Relaxed crystal structures

Gd4PdGa12 (Im-3m), relaxed in r2SCAN:
{"group": "Im-3m", "cell": {"a": 8.617}, "sites": [["Gd", "8c", 0.25, 0.25, 0.25], ["Pd", "2a", 0, 0, 0], ["Ga", "12d", 0.25, 0, 0.5], ["Ga", "12e", 0.2977, 0, 0]]}

La4PdGa12 (Im-3m), relaxed in r2SCAN:
{"group": "Im-3m", "cell": {"a": 8.898}, "sites": [["La", "8c", 0.25, 0.25, 0.25], ["Pd", "2a", 0, 0, 0], ["Ga", "12d", 0.25, 0, 0.5], ["Ga", "12e", 0.3001, 0, 0]]}

Na4Pd7Ga6 (Im-3m), relaxed in r2SCAN:
{"group": "Im-3m", "cell": {"a": 8.321}, "sites": [["Na", "8c", 0.25, 0.25, 0.25], ["Pd", "2a", 0, 0, 0], ["Pd", "12d", 0.25, 0, 0.5], ["Ga", "12e", 0.3143, 0, 0]]}

Na4Pt7Ga6 (Im-3m), relaxed in r2SCAN:
{"group": "Im-3m", "cell": {"a": 8.295}, "sites": [["Na", "8c", 0.25, 0.25, 0.25], ["Pt", "2a", 0, 0, 0], ["Pt", "12d", 0.25, 0, 0.5], ["Ga", "12e", 0.3124, 0, 0]]}

Na4Pt6Ga7 (Im-3m), relaxed in r2SCAN:
{"group": "Im-3m", "cell": {"a": 8.316}, "sites": [["Na", "8c", 0.25, 0.25, 0.25], ["Ga", "2a", 0, 0, 0], ["Ga", "12d", 0.25, 0, 0.5], ["Pt", "12e", 0.3088, 0, 0]]}

Na4IrPt6Ga6 (Im-3m), relaxed in r2SCAN:
{"group": "Im-3m", "cell": {"a": 8.269}, "sites": [["Na", "8c", 0.25, 0.25, 0.25], ["Ir", "2a", 0, 0, 0], ["Pt", "12d", 0.25, 0, 0.5], ["Ga", "12e", 0.3073, 0, 0]]}

Ca4Pt7Ga6 (Im-3m), relaxed in r2SCAN:
{"group": "Im-3m", "cell": {"a": 8.479}, "sites": [["Ca", "8c", 0.25, 0.25, 0.25], ["Pt", "2a", 0, 0, 0], ["Pt", "12d", 0.25, 0, 0.5], ["Ga", "12e", 0.3219, 0, 0]]}

La4Rh7Ga6 (Im-3m), relaxed in r2SCAN:
{"group": "Im-3m", "cell": {"a": 8.637}, "sites": [["La", "8c", 0.25, 0.25, 0.25], ["Rh", "2a", 0, 0, 0], ["Rh", "12d", 0.25, 0, 0.5], ["Ga", "12e", 0.3323, 0, 0]]}

NaLa4Rh6Ga6 (Im-3m), relaxed in r2SCAN:
{"group": "Im-3m", "cell": {"a": 8.857}, "sites": [["La", "8c", 0.25, 0.25, 0.25], ["Na", "2a", 0, 0, 0], ["Rh", "12d", 0.25, 0, 0.5], ["Ga", "12e", 0.3524, 0, 0]]}

Sr5Rh6Ga6 (Im-3m), relaxed in r2SCAN:
{"group": "Im-3m", "cell": {"a": 8.988}, "sites": [["Sr", "8c", 0.25, 0.25, 0.25], ["Sr", "2a", 0, 0, 0], ["Rh", "12d", 0.25, 0, 0.5], ["Ga", "12e", 0.3604, 0, 0]]}

Sr5Pt6Ga6 (Im-3m), relaxed in r2SCAN:
{"group": "Im-3m", "cell": {"a": 9.09}, "sites": [["Sr", "8c", 0.25, 0.25, 0.25], ["Sr", "2a", 0, 0, 0], ["Pt", "12d", 0.25, 0, 0.5], ["Ga", "12e", 0.3559, 0, 0]]}
